Relaxed structures: amorphous SiO2/HfO2 with an oxide layer of 75% W and 25% Cs

Each slab has the added oxide between SiO2 below and HfO2 above. Learned potentials melted, quenched and relaxed it. DFT then relaxed only its middle, for up to 12 steps.

A slab (Cs2Hf24O115Si24W6), relaxed in r2SCAN:
171
Lattice="10.5 0 0 0 10.5 0 0 0 31" pbc="T T F"
O 1.498 8.148 5.317
O 4.139 8.991 5.446
O 9.318 9.075 5.419
O 3.448 6.298 5.737
O 6.758 9.815 5.686
Si 2.994 7.885 5.92
Si 0.307 8.926 6.108
O 0.81 10.486 6.211
Si 8.231 9.89 6.345
Si 5.265 9.789 6.372
O 5.073 0.924 6.547
O 8.931 0.849 6.736
O 4.364 3.748 6.777
O 0.397 2.699 6.989
Si 3.603 5.219 6.997
Si 0.012 1.104 7.099
Si 4.455 2.186 7.384
O 2.082 4.79 7.428
O 2.825 8.132 7.527
O 10.45 8.149 7.526
O 2.952 1.601 7.582
O 5.263 8.869 7.75
O 8.076 9.159 7.778
Si 1.056 3.74 8.098
O 4.382 6.175 8.105
O 8.307 6.559 8.197
Si 4.171 7.804 8.386
Si 9.045 8.014 8.356
O 0.596 0.721 8.597
O 5.297 2.321 8.783
Si 2.056 1.378 8.915
O 6.665 4.502 8.898
O 10.365 4.466 8.904
O 1.799 2.927 9.313
Si 7.599 5.74 9.396
Si 5.759 3.512 9.817
O 4.088 8.124 9.935
O 9.191 8.384 9.912
O 2.735 0.493 10.051
O 6.605 6.746 10.191
Si 10.059 4.396 10.496
O 8.709 5.313 10.507
O 4.466 4.024 10.675
Cs 6.965 0.121 10.83
O 6.777 3.078 11.021
O 9.675 2.965 11.165
O 0.853 4.902 11.304
Si 3.96 8.19 11.55
Si 9.371 8.26 11.524
Si 2.905 0.519 11.682
Si 6.671 6.881 11.814
O 0.061 7.246 11.778
O 3.826 1.803 11.964
O 2.69 7.336 11.964
O 3.847 9.737 11.997
Si 4.064 3.377 12.167
O 5.321 7.649 12.233
O 7.939 7.813 12.164
O 9.696 9.67 12.175
O 1.528 0.597 12.46
Si 6.8 3.824 12.525
O 6.806 5.439 12.488
Si 9.583 2.725 12.807
O 2.814 4.113 12.8
Si 1.306 7.446 12.814
Si 1.308 4.67 12.861
O 5.358 3.453 13.143
O 9.716 1.23 13.228
O 8.101 3.265 13.254
Si 0.273 10.357 13.297
O 0.229 3.656 13.487
O 1.15 8.849 13.513
O 1.281 6.069 13.679
O 0.227 10.49 14.961
O 2.085 3.218 15.709
O 6.665 3.129 16.003
O 2.93 7.377 16.038
O 9.451 3.901 16.108
Cs 6.056 0.11 16.387
O 0.313 8.372 16.405
O 0.855 5.437 16.668
O 2.677 0.446 16.816
W 0.781 3.481 16.769
W 0.109 10.349 16.809
W 1.488 7.117 16.917
O 0.133 1.703 16.96
W 7.85 3.874 17.012
O 5.288 6.976 17.225
O 8.962 10.103 17.187
O 7.316 5.453 17.682
O 4.752 4.343 18.256
O 8.111 2.853 18.417
O 1.347 3.475 18.433
O 1.066 9.941 18.404
W 3.09 0.283 18.507
O 4.319 9.439 18.482
W 5.473 5.956 18.581
O 4.278 1.647 18.68
O 1.724 7.4 18.658
O 4.047 6.531 19.668
O 2.131 1.301 19.919
O 6.483 7.17 19.928
Hf 4.763 3.147 20.11
O 6.394 4.586 20.148
O 9.743 7.258 20.159
Hf 0.869 8.552 20.248
O 6.47 2.028 20.27
O 9.845 1.966 20.277
O 9.891 4.463 20.286
O 2.829 9.433 20.346
O 6.404 9.675 20.325
O 9.667 9.734 20.263
O 2.918 4.068 20.432
Hf 1.046 3.123 20.549
Hf 4.715 8.5 20.46
Hf 8.184 3.119 20.584
Hf 8.108 8.441 20.661
O 1.4 6.928 21.446
O 4.399 1.677 21.59
Hf 3.021 5.664 21.694
Hf 9.959 5.859 21.683
Hf 2.736 0.497 21.774
Hf 6.294 0.638 21.753
Hf 9.838 0.601 21.785
Hf 6.376 5.819 21.802
O 4.66 7.041 21.967
O 8.091 6.983 22.032
O 8.1 1.711 22.082
O 1.122 1.766 22.128
O 1 9.649 22.123
O 4.748 4.434 22.163
O 1.121 4.508 22.2
O 8.093 4.456 22.184
O 4.612 9.718 22.186
O 8.098 9.694 22.256
O 2.855 0.334 23.863
O 6.375 0.336 23.868
O 9.87 0.342 23.868
O 2.872 5.587 23.866
O 6.353 5.59 23.868
O 9.872 5.591 23.863
O 2.864 3.058 24.049
O 6.36 3.064 24.056
O 9.866 3.068 24.066
O 2.869 8.31 24.057
O 6.372 8.314 24.065
O 9.87 8.314 24.055
Hf 1.118 4.181 24.347
Hf 8.113 4.179 24.348
Hf 1.119 9.432 24.349
Hf 4.618 9.425 24.347
Hf 4.61 4.183 24.351
Hf 8.122 9.433 24.355
Hf 2.862 1.594 25.444
Hf 6.363 1.597 25.446
Hf 9.87 6.847 25.446
Hf 9.867 1.595 25.452
Hf 2.868 6.843 25.45
Hf 6.367 6.843 25.452
O 1.114 0.303 25.824
O 4.613 0.303 25.811
O 8.12 0.305 25.826
O 1.12 5.554 25.818
O 4.613 5.551 25.829
O 8.115 5.554 25.814
O 1.12 2.746 25.875
O 4.61 2.744 25.875
O 8.109 2.744 25.874
O 1.117 7.996 25.876
O 4.617 7.993 25.877
O 8.123 7.993 25.878

A slab (Cs2Hf24O115Si24W6), relaxed in r2SCAN:
171
Lattice="10.5 0 0 0 10.5 0 0 0 31" pbc="T T F"
O 9.98 6.447 5.301
O 8.835 9.25 5.322
O 1.002 4.284 5.648
O 8.344 1.584 5.729
Si 9.176 7.733 5.94
O 8.813 4.104 6.043
O 4.013 0.08 6.103
O 3.7 4.014 6.065
Si 10.143 5.045 6.142
O 7.734 7.048 6.132
O 5.351 8.254 6.096
O 2.123 1.965 6.168
Si 8.335 0.041 6.251
O 6.27 3.27 6.313
Si 2.203 3.553 6.473
O 1.362 9.98 6.527
Si 7.845 2.907 6.564
O 6.756 10.362 6.59
O 5.545 5.747 6.683
Si 5.262 9.753 6.719
Si 2.582 0.539 6.755
Si 6.294 7.138 6.813
Si 5.084 4.227 6.881
O 10.095 8.07 7.237
O 9.394 0.018 7.506
Si 0.196 9.522 7.592
O 10.331 5.324 7.744
O 1.98 3.914 8.061
O 7.871 2.614 8.179
O 4.989 9.603 8.306
O 2.798 0.661 8.355
O 6.611 7.559 8.36
O 4.756 4.007 8.451
Si 0.583 4.335 8.791
O 10.26 2.956 8.964
O 0.914 9.46 9.041
Si 6.094 8.806 9.216
Si 8.786 2.648 9.528
Si 2.184 10.275 9.572
O 7.183 9.884 9.678
O 3.054 8.978 9.943
Si 4.607 3.721 10.035
O 4.318 2.099 10.148
O 0.786 5.101 10.19
O 8.721 1.266 10.366
O 5.475 8.128 10.53
O 8.474 3.817 10.602
O 3.614 4.914 10.596
Si 7.567 0.303 10.947
O 1.919 0.674 10.883
O 5.795 3.861 11.149
Si 4.075 8.664 11.109
Si 4.716 1.211 11.49
O 6.336 1.211 11.537
O 1.375 3.07 11.676
Si 0.927 4.617 11.734
O 4.387 10.123 11.755
O 3.54 7.41 11.94
Si 3.494 5.799 11.978
Si 2.08 1.714 12.122
O 7.981 9.822 12.149
Si 8.597 4.119 12.206
O 3.666 1.914 12.534
O 10.029 4.796 12.497
O 7.42 5.177 12.609
O 2.033 5.451 12.555
Si 5.976 4.436 12.672
O 4.72 5.409 12.968
O 8.409 2.792 13.111
O 10.329 9.57 13.206
O 1.359 1.176 13.452
Si 8.754 9.712 13.566
O 2.502 9.004 13.751
O 6.044 3.359 13.88
W 1.264 10.01 14.34
O 8.551 0.603 14.404
O 8.336 8.418 14.412
Cs 5.347 8.366 14.542
W 7.309 2.049 14.588
O 5.983 0.957 14.769
O 0.301 9.033 15.737
O 2.07 0.283 15.824
O 3.531 6.004 15.965
O 7.675 2.683 16.217
Hf 9.036 7.788 16.209
O 10.104 6.174 16.342
O 7.152 7.072 16.611
Cs 3.756 2.754 16.708
O 3.647 8.574 17.034
O 8.213 9.545 17.177
Hf 1.746 9.408 17.302
W 3.451 6.793 17.485
O 1.576 7.418 17.578
O 9.595 1.417 17.802
O 7.282 4.775 18.081
O 5.131 6.34 18.17
Hf 8.323 3.08 18.338
Hf 0.146 5.965 18.271
W 7.014 6.592 18.382
O 8.943 7.078 18.404
O 0.042 9.485 18.501
W 8.966 10.396 18.526
O 2.416 0.275 18.586
O 2.535 5.455 18.578
O 9.939 4.152 18.76
O 7.484 1.16 19.046
O 6.694 8.207 19.236
O 3.367 2.372 19.784
O 3.67 7.837 19.894
O 0.617 1.986 20.011
O 0.74 6.833 20.081
W 2.148 0.963 20.236
O 7.52 3.228 20.248
O 7.308 6.136 20.41
O 8.625 9.885 20.376
Hf 2.798 6.085 20.521
O 1.077 10.037 20.92
O 4.473 4.997 20.972
Hf 7.325 1.185 21.096
O 3.547 0.155 21.175
Hf 7.346 8.227 21.18
O 1.919 4.468 21.36
Hf 0.446 8.27 21.433
O 6.146 9.939 21.363
Hf 3.863 3.241 21.495
Hf 0.276 3.317 21.506
Hf 4.262 8.863 21.49
Hf 7.486 4.585 21.643
O 9.354 4.7 21.762
O 5.702 2.27 21.93
O 9.04 1.905 21.985
O 2.076 2.07 22.04
O 2.276 7.517 22.032
O 5.665 7.454 22.042
O 9.125 7.625 21.986
O 0.394 3.387 23.623
O 3.893 3.385 23.626
O 7.398 3.39 23.628
O 0.399 8.636 23.635
O 3.908 8.639 23.634
O 7.404 8.641 23.638
O 0.399 0.862 23.817
O 3.899 0.863 23.823
O 7.4 0.866 23.83
O 0.399 6.115 23.821
O 3.899 6.116 23.821
O 7.399 6.117 23.828
Hf 2.148 1.981 24.108
Hf 5.648 1.981 24.114
Hf 9.151 1.981 24.111
Hf 2.15 7.232 24.116
Hf 5.651 7.233 24.12
Hf 9.151 7.235 24.121
Hf 0.397 4.645 25.206
Hf 3.896 4.646 25.207
Hf 7.398 4.646 25.212
Hf 0.401 9.899 25.213
Hf 3.901 9.897 25.215
Hf 7.401 9.899 25.219
O 2.147 0.549 25.639
O 5.647 0.549 25.644
O 9.154 0.55 25.641
O 2.146 3.356 25.576
O 5.646 3.356 25.581
O 9.148 3.357 25.58
O 2.148 5.795 25.637
O 5.645 5.795 25.643
O 9.15 5.796 25.641
O 2.153 8.607 25.585
O 5.651 8.609 25.59
O 9.151 8.608 25.593

A slab (Cs2Hf24O115Si24W6), relaxed in r2SCAN:
171
Lattice="10.5 0 0 0 10.5 0 0 0 31" pbc="T T F"
O 6.786 10.088 5.403
O 1.712 0.873 5.532
O 9.535 0.22 5.609
O 4.285 0.281 5.597
O 4.627 8.132 5.663
O 4.343 5.45 5.91
O 7.779 2.079 5.963
O 3.583 2.873 5.955
O 2.183 6.984 5.978
Si 5.308 9.598 6.014
Si 8.001 0.454 6.141
Si 3.167 1.306 6.164
Si 0.483 0.132 6.343
O 9.868 6.897 6.288
Si 3.774 6.914 6.374
O 8.024 4.979 6.554
O 0.832 9.074 6.617
Si 4.42 4.039 6.738
Si 0.841 7.464 6.766
Si 7.532 3.424 6.886
O 5.934 3.531 6.945
Si 8.569 6.41 7.177
O 7.524 7.674 7.419
O 5.565 9.463 7.611
O 7.997 10.326 7.67
O 0.487 0.898 7.79
O 3.092 1.121 7.769
O 3.866 6.94 8.019
O 8.294 2.97 8.238
Si 7.041 9.083 8.173
O 3.903 4.361 8.252
O 1.005 6.893 8.29
Si 1.804 0.98 8.735
O 9.058 6.115 8.687
Si 3.947 5.738 9.125
O 0.492 4.438 9.161
Si 0.061 5.99 9.227
O 1.904 2.285 9.694
O 6.928 8.786 9.736
O 1.972 10.179 9.682
Si 8.423 2.716 9.841
O 5.377 5.795 9.919
O 9.927 2.227 10.14
Si 0.708 3.22 10.215
O 2.818 5.904 10.28
O 4.485 9.645 10.343
O 7.373 1.642 10.483
O 8.305 4.08 10.707
O 0.305 6.662 10.673
Si 5.865 9.049 10.925
Si 2.947 9.7 10.876
Si 1.827 6.773 11.26
O 2.412 8.26 11.37
Si 5.744 6.147 11.462
O 0.999 3.915 11.633
O 5.392 7.711 11.727
O 7.322 6.124 11.814
O 6.692 9.997 11.934
Si 7.258 1.018 12.001
O 3.011 0.185 12.139
Si 8.136 4.764 12.168
O 4.925 5.085 12.416
O 0.884 1.607 12.605
O 8.711 1.105 12.673
O 1.633 6.136 12.737
O 6.037 1.716 12.819
O 3.52 2.614 12.9
Si 0.672 4.824 12.928
O 9.549 5.082 12.903
Si 2.431 1.364 13.07
O 7.135 3.916 13.099
W 5.246 3.383 13.245
Si 10.088 1.146 13.534
O 0.01 10.226 14.126
O 1.109 4.221 14.357
O 2.318 0.875 14.582
Cs 5.202 8.721 14.573
O 9.962 2.262 14.739
O 5.123 3.554 14.907
O 1.915 8.532 15.138
O 8.02 0.347 15.456
W 1.295 10.041 15.632
W 0.394 3.353 15.924
Cs 9.101 7.117 16.241
O 4.749 6.39 16.321
O 4.886 0.278 16.566
O 9.842 4.553 16.551
O 10.312 9.723 16.624
O 2.356 0.156 17.041
O 1.7 2.943 16.978
W 8.497 0.382 17.101
O 10.032 1.631 17.352
O 3.046 8.4 17.437
O 7.855 9.256 17.692
O 7.322 1.574 17.761
O 2.537 5.617 17.805
W 3.92 6.769 17.787
W 4.114 10.015 17.886
O 5.263 8.513 18.163
Hf 1.064 2 19.044
O 5.096 6.222 19.149
O 5.377 0.271 19.227
O 0.144 3.806 19.239
O 0.292 7.132 19.446
O 0.356 10.449 19.445
O 2.942 10.406 19.451
O 2.575 3.359 19.627
O 5.489 3.515 19.57
O 7.999 3.613 19.624
O 7.78 6.985 19.558
Hf 6.948 8.878 19.572
O 8.048 0.145 19.727
O 2.825 7.178 19.718
Hf 6.821 1.907 19.823
Hf 1.554 5.273 19.758
Hf 6.704 5.173 20
Hf 1.46 8.795 19.965
O 0.101 1.909 20.911
O 5.354 8.692 20.905
Hf 4.059 3.398 21.049
Hf 9.477 3.621 21.027
Hf 9.396 7.059 21.016
Hf 4.188 0.092 21.117
Hf 9.52 0.111 21.081
Hf 4.234 6.997 21.14
O 5.42 1.714 21.313
O 0.123 5.346 21.255
O 2.842 5.24 21.423
O 0.095 8.792 21.404
O 8.091 8.787 21.414
O 8.13 1.859 21.528
O 5.408 5.327 21.485
O 8.109 5.331 21.534
O 2.924 1.692 21.572
O 2.826 8.872 21.568
O 4.005 0.046 23.191
O 9.255 0.044 23.189
O 4.005 3.549 23.192
O 9.256 3.545 23.188
O 4.006 7.048 23.19
O 9.255 7.044 23.189
O 1.477 0.047 23.386
O 6.726 0.045 23.384
O 1.477 3.545 23.387
O 6.728 3.544 23.386
O 1.477 7.047 23.386
O 6.726 7.045 23.384
Hf 2.589 1.796 23.675
Hf 7.84 1.795 23.671
Hf 2.59 5.298 23.675
Hf 7.841 5.295 23.671
Hf 2.591 8.797 23.674
Hf 7.84 8.796 23.671
Hf 0.004 0.044 24.775
Hf 5.254 0.044 24.776
Hf 0.002 3.544 24.774
Hf 5.255 3.545 24.776
Hf 0.002 7.044 24.774
Hf 5.253 7.044 24.775
O 3.956 1.798 25.149
O 9.205 1.798 25.146
O 9.206 5.296 25.147
O 3.957 8.798 25.15
O 9.206 8.796 25.146
O 1.148 1.794 25.198
O 6.398 1.795 25.197
O 1.147 5.295 25.197
O 3.956 5.301 25.15
O 6.398 5.294 25.196
O 1.148 8.795 25.198
O 6.399 8.794 25.194

A slab (Cs2Hf24O115Si24W6), relaxed in r2SCAN:
171
Lattice="10.5 0 0 0 10.5 0 0 0 31" pbc="T T F"
O 10.209 9.089 5.48
O 5.078 9.391 5.545
O 7.659 10.104 5.47
O 9.969 1.146 5.568
O 5.818 1.536 5.585
O 4.571 6.675 5.661
O 2.568 8.235 5.68
O 1.618 2.688 5.831
Si 6.171 0 6.046
O 4.926 4.071 6.032
Si 9.177 10.267 6.001
O 2.42 5.132 6.072
Si 4.148 8.184 6.135
O 7.561 3.459 6.22
Si 1.2 8.951 6.194
O 1.77 10.483 6.206
Si 0.911 1.338 6.337
Si 6.017 2.934 6.424
Si 4.015 5.354 6.449
Si 1.333 4.062 6.665
O 10.188 4.301 6.672
Si 8.727 3.839 7.309
O 0.701 8.116 7.498
O 9.097 10.41 7.641
O 6.209 0.022 7.676
O 4.386 8.223 7.757
O 0.667 1.459 7.936
O 5.759 2.565 7.995
O 4.184 5.686 8.058
O 1.819 3.884 8.187
O 8.077 5.046 8.17
O 8.884 2.545 8.282
Si 9.695 1.157 8.526
Si 5.887 1.155 8.786
Si 4.749 7.035 8.818
O 6.361 6.863 9.028
Si 0.97 7.788 9.033
O 1.417 6.235 9.242
O 2.153 8.825 9.443
Si 7.339 5.633 9.481
O 4.54 0.778 9.601
Si 1.739 4.678 9.566
O 7.046 1.286 9.921
O 9.851 0.743 10.056
O 10.27 8.105 10.078
O 6.343 4.626 10.299
O 4.098 7.414 10.288
O 0.569 3.958 10.432
O 3.107 4.442 10.407
O 8.557 5.966 10.5
Si 2.928 8.447 10.813
Si 4.248 0.677 11.199
Si 6.999 1.377 11.545
O 3.474 9.8 11.506
O 3.488 2.038 11.63
Si 9.855 0.678 11.662
Si 0.134 8.21 11.674
Si 3.356 3.653 11.802
O 1.746 7.822 11.786
Si 6.31 4.348 11.906
O 5.66 0.596 12.012
Si 0.463 3.588 12.012
O 6.965 2.881 12.111
Si 8.821 5.808 12.107
O 8.305 0.667 12.162
O 0.088 2.015 12.224
O 10.473 9.763 12.152
O 4.747 4.27 12.415
O 9.801 4.577 12.55
O 9.624 7.202 12.48
O 7.293 5.441 12.632
O 1.962 3.85 12.664
Cs 7.261 10.037 14.98
O 8.707 5.672 15.13
O 2.39 8.712 15.369
O 4.409 1.024 15.807
O 5.834 7.4 15.837
O 0.891 6.38 15.929
Cs 2.937 3.81 16.307
O 10.398 3.911 16.476
O 8.313 2.092 16.58
W 9.63 5.733 16.555
W 2.038 7.64 16.642
O 9.419 10.032 16.744
O 3.552 6.802 17.178
O 9.205 7.324 17.195
W 4.466 0.561 17.469
W 5.506 7.402 17.524
O 4.447 9.243 17.471
W 9.365 2.881 17.653
O 8.609 4.788 17.93
O 6.023 1.285 17.996
O 6.039 5.726 17.998
O 1.26 8.542 17.976
O 0.197 1.776 18.112
O 6.947 8.439 18.086
O 3.037 1.423 18.186
Hf 9.247 9.104 18.262
O 0.893 5.371 18.549
O 8.356 2.836 19.354
O 3.032 3.895 19.512
Hf 7.076 4.863 19.61
O 4.96 7.482 19.609
Hf 1.509 1.334 19.743
O 10.11 7.538 19.746
O 0.072 10.204 19.711
O 7.982 10.213 19.685
O 5.783 3.289 19.826
O 2.581 10.132 19.903
Hf 6.694 1.444 20.048
O 2.398 6.725 20.03
O 5.376 10.331 19.962
W 1.643 4.94 20.085
O 7.539 6.774 20.082
O 0.607 3.269 20.152
Hf 1.435 8.508 20.229
Hf 6.637 8.605 20.242
O 3.022 1.745 21.158
O 8.403 4.794 21.188
Hf 9.487 3.12 21.349
Hf 4.275 3.436 21.262
Hf 4.073 6.84 21.347
Hf 9.202 6.833 21.324
Hf 3.981 10.35 21.395
Hf 9.355 10.282 21.387
O 8.209 1.544 21.519
O 5.559 5.194 21.555
O 0.377 5.303 21.603
O 0.296 1.387 21.721
O 2.991 5.016 21.684
O 2.945 8.542 21.706
O 8.168 8.617 21.684
O 5.514 1.615 21.78
O 5.458 8.557 21.875
O 0.254 8.654 21.875
O 4.404 3.34 23.446
O 9.654 3.338 23.442
O 4.407 6.838 23.445
O 9.659 6.841 23.444
O 4.407 10.341 23.446
O 9.657 10.342 23.445
O 1.682 3.34 23.644
O 6.933 3.338 23.641
O 1.686 6.838 23.642
O 6.935 6.839 23.639
O 1.685 10.34 23.642
O 6.934 10.339 23.648
Hf 0.571 1.588 23.927
Hf 5.822 1.589 23.931
Hf 0.572 5.089 23.928
Hf 5.821 5.089 23.928
Hf 0.574 8.589 23.928
Hf 5.823 8.588 23.93
Hf 3.157 3.339 25.033
Hf 8.409 3.338 25.029
Hf 3.159 6.837 25.032
Hf 8.408 6.838 25.029
Hf 3.159 10.339 25.031
Hf 8.411 10.338 25.033
O 4.455 1.59 25.404
O 9.707 1.59 25.401
O 4.455 5.088 25.402
O 9.704 5.088 25.399
O 4.456 8.587 25.402
O 9.706 8.59 25.4
O 2.014 1.589 25.455
O 7.265 1.591 25.457
O 2.013 5.089 25.457
O 7.263 5.089 25.452
O 2.015 8.59 25.454
O 7.265 8.586 25.456

A slab (Cs2Hf24O115Si24W6), relaxed in r2SCAN:
171
Lattice="10.5 0 0 0 10.5 0 0 0 31" pbc="T T F"
O 7.376 3.233 5.053
O 6.539 0.26 5.462
Si 7.037 1.801 5.839
O 9.09 5.178 5.954
O 6.461 5.6 6.008
Si 7.638 4.477 6.095
O 8.537 1.467 6.367
O 10.352 9.984 6.423
O 4.227 7.091 6.467
O 6.605 8.215 6.526
O 0.634 2.072 6.647
O 5.668 2.308 6.579
O 10.481 7.232 6.682
Si 6.073 9.755 6.678
Si 5.798 6.813 6.837
O 4.453 9.65 6.815
O 2.06 8.692 6.949
Si 9.944 0.983 6.953
O 3.15 3.108 7.044
O 0.946 4.693 7.055
Si 10.15 5.696 7.079
Si 0.469 8.68 7.199
Si 3.575 8.362 7.285
Si 1.544 3.213 7.385
O 7.687 3.846 7.593
Si 4.573 2.698 7.704
O 6.627 10.364 8.094
O 5.784 6.479 8.444
O 9.738 0.863 8.554
O 5.279 3.87 8.619
O 9.519 5.755 8.572
O 4.537 1.378 8.66
O 0.088 8.867 8.781
O 3.736 7.984 8.874
O 1.504 2.949 8.972
Si 6.876 3.673 8.977
Si 5.978 0.838 9.226
O 6.965 2.125 9.478
Si 10.423 10.287 9.542
Si 4.735 6.923 9.659
O 1.45 0.321 9.769
O 7.586 4.674 10.041
Si 1.704 1.876 10.14
Si 8.964 5.571 10.065
O 3.787 5.74 10.369
O 5.758 0.081 10.603
O 3.151 2.025 10.826
O 8.73 6.997 10.818
O 10.11 4.808 10.929
O 5.571 7.509 10.899
O 9.52 10.247 10.863
O 0.56 2.245 11.211
Si 3.453 5.405 11.939
Si 5.872 0.15 12.213
O 1.833 5.518 12.271
Si 3.55 2.285 12.365
Si 0.249 5.062 12.393
Si 8.682 7.291 12.432
Si 9.017 10.377 12.398
O 7.474 0.395 12.527
O 3.896 3.894 12.458
Si 5.583 7.573 12.6
O 4.861 1.373 12.731
O 5.349 9.209 12.712
Si 0.587 2.157 12.814
O 4.317 6.471 12.835
O 7.141 7.026 12.878
O 9.102 8.81 12.893
O 9.83 6.261 13.055
O 10.052 0.923 13.181
O 2.179 1.928 13.241
O 0.151 3.674 13.278
O 5.486 7.684 14.627
O 6.148 10.478 15.075
Cs 5.809 4.412 15.279
Cs 1.663 7.546 15.319
W 5.792 8.98 15.83
O 9.331 6.684 16.004
O 8.829 0.907 16.416
O 8.954 3.607 16.837
O 3.237 4.024 16.878
O 0.694 5.049 16.893
O 4.343 9.201 16.875
O 7.118 8.522 16.967
W 9.097 5.521 17.266
O 7.37 5.564 17.5
W 9.187 1.976 17.693
W 1.982 4.431 17.986
O 2.074 8.88 18.115
O 0.552 2.845 18.17
O 9.091 8.749 18.366
O 10.462 0.68 18.57
O 2.81 0.855 18.823
O 2.515 5.938 18.792
O 6.115 10.124 18.762
O 7.877 1.886 18.867
O 9.725 6.075 18.881
W 7.352 8.748 18.943
Hf 3.888 9.625 18.881
O 6.075 7.446 19.102
Hf 0.456 9.136 19.05
O 2.396 3.269 19.525
W 1.346 1.682 19.557
O 3.761 8.189 20.28
O 7.871 9.932 20.449
O 8.041 7.585 20.51
O 0.711 7.788 20.535
O 1.159 10.35 20.526
O 4.591 0.065 20.673
O 7.835 5.071 20.732
Hf 6.52 0.988 20.807
O 4.391 5.441 20.792
O 0.935 5.208 20.86
Hf 6.223 6.347 20.882
Hf 2.593 6.497 20.887
O 0.414 2.293 21
Hf 9.637 6.195 20.98
O 5.779 2.821 21.357
O 8.09 1.901 21.694
O 6.027 7.857 22.135
Hf 4.283 9.196 22.142
O 2.792 2.666 22.209
Hf 7.734 3.692 22.222
Hf 4.315 3.882 22.212
Hf 1.123 3.741 22.256
Hf 8.061 8.908 22.259
Hf 0.958 9.143 22.26
O 2.595 7.808 22.415
O 9.6 7.553 22.496
O 9.607 4.679 22.583
O 6.261 10.399 22.608
O 6.14 5.043 22.716
O 2.646 5.172 22.678
O 9.661 10.135 22.701
O 2.622 10.281 22.756
O 0.9 3.871 24.345
O 4.394 3.872 24.343
O 7.897 3.877 24.339
O 0.894 9.123 24.341
O 4.403 9.124 24.34
O 7.893 9.125 24.342
O 0.896 1.147 24.541
O 4.399 1.148 24.535
O 7.897 1.153 24.526
O 0.899 6.397 24.537
O 4.397 6.399 24.533
O 7.896 6.4 24.534
Hf 2.646 0.035 24.825
Hf 6.149 0.032 24.824
Hf 9.644 0.035 24.825
Hf 2.648 5.282 24.829
Hf 6.146 5.284 24.824
Hf 9.647 5.286 24.825
Hf 0.897 2.62 25.929
Hf 4.399 2.617 25.926
Hf 7.897 2.619 25.921
Hf 0.897 7.869 25.925
Hf 4.398 7.869 25.924
Hf 7.896 7.869 25.926
O 6.151 1.468 26.349
O 2.646 3.91 26.303
O 6.145 3.909 26.295
O 9.645 3.912 26.296
O 2.647 9.162 26.293
O 6.146 9.161 26.3
O 9.642 9.162 26.297
O 2.649 1.47 26.352
O 9.642 1.471 26.352
O 2.649 6.721 26.352
O 6.146 6.718 26.351
O 9.647 6.721 26.351
